Relaxed surfaces of ScPt2Ti10B18 (Cmmm)

Miller indices refer to the conventional cell with roughly a = 3.0 Å, b = 60.1 Å, c = 3.3 Å. A slab's termination, or an adsorbate's site, needn't be the most stable one. Unless it was free, the lattice is the bulk crystal's, which may come from another functional.

A (010) slab with Pt2Sc2 beyond the crystal's formula (36 B, 6 Pt, 4 Sc and 20 Ti atoms), relaxed in r2SCAN:
66
Lattice="4.4094 0 0 0.2763 4.4007 0 0 0 49.3513" pbc="T T F"
Pt 0 0 7.956
Sc 2.205 0 9.485
Sc 0.138 2.201 9.485
Pt 2.343 2.201 11.205
Pt 0 0 11.41
Ti 2.204 0 12.949
Ti 0.138 2.201 12.949
B 2.343 2.201 13.724
B 0 0 13.766
B 3.374 1.103 14.621
B 1.311 3.299 14.621
Ti 1.169 1.099 15.494
Ti 3.516 3.303 15.494
B 3.374 1.102 16.379
B 1.311 3.299 16.379
B 0 0 17.25
B 2.343 2.201 17.252
Ti 2.204 0 18.119
Ti 0.138 2.201 18.119
B 0 0 18.997
B 2.343 2.201 18.997
B 3.376 1.101 19.869
B 1.31 3.301 19.869
Ti 1.171 1.1 20.746
Ti 3.514 3.301 20.746
B 3.376 1.1 21.618
B 1.31 3.301 21.618
B 0 0 22.491
B 2.343 2.2 22.491
Ti 2.205 0 23.364
Ti 0.138 2.2 23.364
B 0 0 24.239
B 2.343 2.2 24.239
B 3.376 1.1 25.112
B 1.31 3.3 25.113
Ti 1.172 1.1 25.987
Ti 3.514 3.3 25.987
B 3.376 1.1 26.86
B 1.31 3.3 26.86
B 0 0 27.734
B 2.343 2.2 27.734
Ti 2.205 0 28.605
Ti 0.138 2.2 28.605
B 0 0 29.483
B 2.343 2.2 29.483
B 3.376 1.1 30.354
B 1.31 3.3 30.354
Ti 1.172 1.1 31.233
Ti 3.514 3.3 31.233
B 3.376 1.1 32.101
B 1.31 3.3 32.1
B 2.342 2.202 32.972
B 0.278 4.399 32.972
Ti 2.207 0.001 33.857
Ti 4.546 2.198 33.857
B 2.341 2.202 34.731
B 0.279 4.398 34.731
B 3.376 1.1 35.585
B 1.31 3.3 35.627
Ti 1.172 1.1 36.403
Ti 3.515 3.3 36.403
Pt 3.376 1.1 37.941
Pt 1.31 3.3 38.146
Sc 1.172 1.1 39.866
Sc 3.514 3.3 39.866
Pt 3.376 1.1 41.396

A (010) slab (36 B, 4 Pt, 2 Sc and 20 Ti atoms), relaxed in r2SCAN:
62
Lattice="4.4094 0 0 0.2763 4.4007 0 0 0 45.4847" pbc="T T F"
Sc 2.205 0 7.86
Pt 0 0 9.379
Pt 2.343 2.2 9.379
Ti 2.205 0 11.028
Ti 0.138 2.2 10.973
B 0 0 11.813
B 2.343 2.2 11.813
B 3.382 1.105 12.682
B 1.304 3.295 12.682
Ti 1.173 1.099 13.556
Ti 3.513 3.302 13.556
B 3.378 1.101 14.442
B 1.308 3.299 14.442
B 0 0 15.313
B 2.343 2.2 15.313
Ti 2.205 0 16.184
Ti 0.138 2.2 16.181
B 0 0 17.061
B 2.343 2.2 17.061
B 3.376 1.1 17.932
B 1.31 3.3 17.932
Ti 1.171 1.1 18.81
Ti 3.514 3.3 18.81
B 3.376 1.1 19.682
B 1.309 3.3 19.682
B 0 0 20.556
B 2.343 2.2 20.556
Ti 2.205 0 21.431
Ti 0.138 2.2 21.43
B 0 0 22.305
B 2.343 2.2 22.305
B 3.376 1.1 23.179
B 1.31 3.301 23.179
Ti 1.171 1.1 24.054
Ti 3.514 3.301 24.055
B 3.376 1.1 24.928
B 1.31 3.301 24.928
B 0 0 25.802
B 2.343 2.201 25.802
Ti 2.205 0 26.675
Ti 0.138 2.2 26.675
B 0 0 27.552
B 2.343 2.2 27.552
B 3.376 1.1 28.424
B 1.31 3.301 28.424
Ti 1.171 1.1 29.301
Ti 3.514 3.301 29.304
B 3.376 1.1 30.172
B 1.309 3.301 30.172
B 2.344 2.202 31.043
B 4.684 4.4 31.043
Ti 2.203 0.001 31.929
Ti 0.139 2.199 31.929
B 2.348 2.206 32.803
B 4.68 4.396 32.803
B 3.376 1.1 33.671
B 1.309 3.301 33.671
Ti 1.171 1.1 34.457
Ti 3.514 3.301 34.511
Pt 3.376 1.1 36.106
Pt 1.309 3.301 36.106
Sc 1.171 1.101 37.624

A (010) slab with Sc beyond the crystal's formula (18 B, 2 Pt, 2 Sc and 10 Ti atoms), relaxed in r2SCAN:
32
Lattice="3.0187 0 0 0 3.2141 0 0 0 45.4847" pbc="T T F"
Sc 1.509 1.607 7.711
Pt 0 0 9.357
Ti 1.509 1.607 11.036
B 0 0 11.804
B 1.509 0 12.689
Ti 0 1.607 13.565
B 1.509 0 14.449
B 0 0 15.32
Ti 1.509 1.607 16.187
B 0 0 17.066
B 1.509 0 17.937
Ti 0 1.607 18.814
B 1.509 0 19.685
B 0 0 20.559
Ti 1.509 1.607 21.431
B 0 0 22.306
B 1.509 0 23.179
Ti 0 1.607 24.053
B 1.509 0 24.926
B 0 0 25.799
Ti 1.509 1.607 26.671
B 0 0 27.547
B 1.509 0 28.419
Ti 0 1.607 29.297
B 1.509 0 30.164
B 0 0 31.036
Ti 1.509 1.607 31.92
B 0 0 32.796
B 1.509 0 33.681
Ti 0 1.607 34.448
Pt 1.509 0 36.128
Sc 0 1.607 37.773

A (010) slab with Pt2Sc beyond the crystal's formula (18 B, 4 Pt, 2 Sc and 10 Ti atoms), relaxed in r2SCAN:
34
Lattice="3.0187 0 0 0 3.2141 0 0 0 49.3513" pbc="T T F"
Pt 0 0 7.748
Sc 1.509 1.607 9.311
Pt 0 0 11.326
Ti 1.509 1.607 12.925
B 0 0 13.748
B 1.509 0 14.617
Ti 0 1.607 15.49
B 1.509 0 16.376
B 0 0 17.248
Ti 1.509 1.607 18.118
B 0 0 18.996
B 1.509 0 19.867
Ti 0 1.607 20.745
B 1.509 0 21.617
B 0 0 22.49
Ti 1.509 1.607 23.364
B 0 0 24.239
B 1.509 0 25.112
Ti 0 1.607 25.987
B 1.509 0 26.861
B 0 0 27.734
Ti 1.509 1.607 28.606
B 0 0 29.484
B 1.509 0 30.355
Ti 0 1.607 31.233
B 1.509 0 32.104
B 0 0 32.975
Ti 1.509 1.607 33.861
B 0 0 34.734
B 1.509 0 35.603
Ti 0 1.607 36.426
Pt 1.509 0 38.025
Sc 0 1.607 40.04
Pt 1.509 0 41.603

A (010) slab with B14Pt2Ti10 beyond the crystal's formula (32 B, 4 Pt, 1 Sc and 20 Ti atoms), relaxed in r2SCAN:
57
Lattice="3.0187 0 0 0 3.2141 0 0 0 72.2028" pbc="T T F"
Pt 0 1.494 8.663
Ti 1.509 3.101 9.982
Ti 0 1.494 11.714
B 1.509 3.101 12.476
B 0 3.101 13.392
Ti 1.509 1.494 14.272
B 0 3.101 15.148
B 1.509 3.101 16.021
Ti 0 1.494 16.891
B 1.509 3.101 17.768
B 0 3.101 18.639
Ti 1.509 1.494 19.514
B 0 3.101 20.387
B 1.509 3.101 21.26
Ti 0 1.494 22.133
B 1.509 3.101 23.007
B 0 3.101 23.88
Ti 1.509 1.494 24.751
B 0 3.101 25.628
B 1.509 3.101 26.498
Ti 0 1.494 27.377
B 1.509 3.101 28.245
B 0 3.101 29.116
Ti 1.509 1.494 30
B 0 3.101 30.875
B 1.509 3.101 31.748
Ti 0 1.494 32.554
Pt 1.509 3.101 34.172
Sc 0 1.494 36.101
Pt 1.509 3.101 38.03
Ti 0 1.494 39.649
B 1.509 3.101 40.455
B 0 3.101 41.328
Ti 1.509 1.494 42.203
B 0 3.101 43.087
B 1.509 3.101 43.958
Ti 0 1.494 44.826
B 1.509 3.101 45.704
B 0 3.101 46.575
Ti 1.509 1.494 47.452
B 0 3.101 48.323
B 1.509 3.101 49.196
Ti 0 1.494 50.07
B 1.509 3.101 50.943
B 0 3.101 51.816
Ti 1.509 1.494 52.689
B 0 3.101 53.564
B 1.509 3.101 54.435
Ti 0 1.494 55.312
B 1.509 3.101 56.182
B 0 3.101 57.055
Ti 1.509 1.494 57.931
B 0 3.101 58.811
B 1.509 3.101 59.726
Ti 0 1.494 60.489
Ti 1.509 3.101 62.221
Pt 0 1.494 63.54
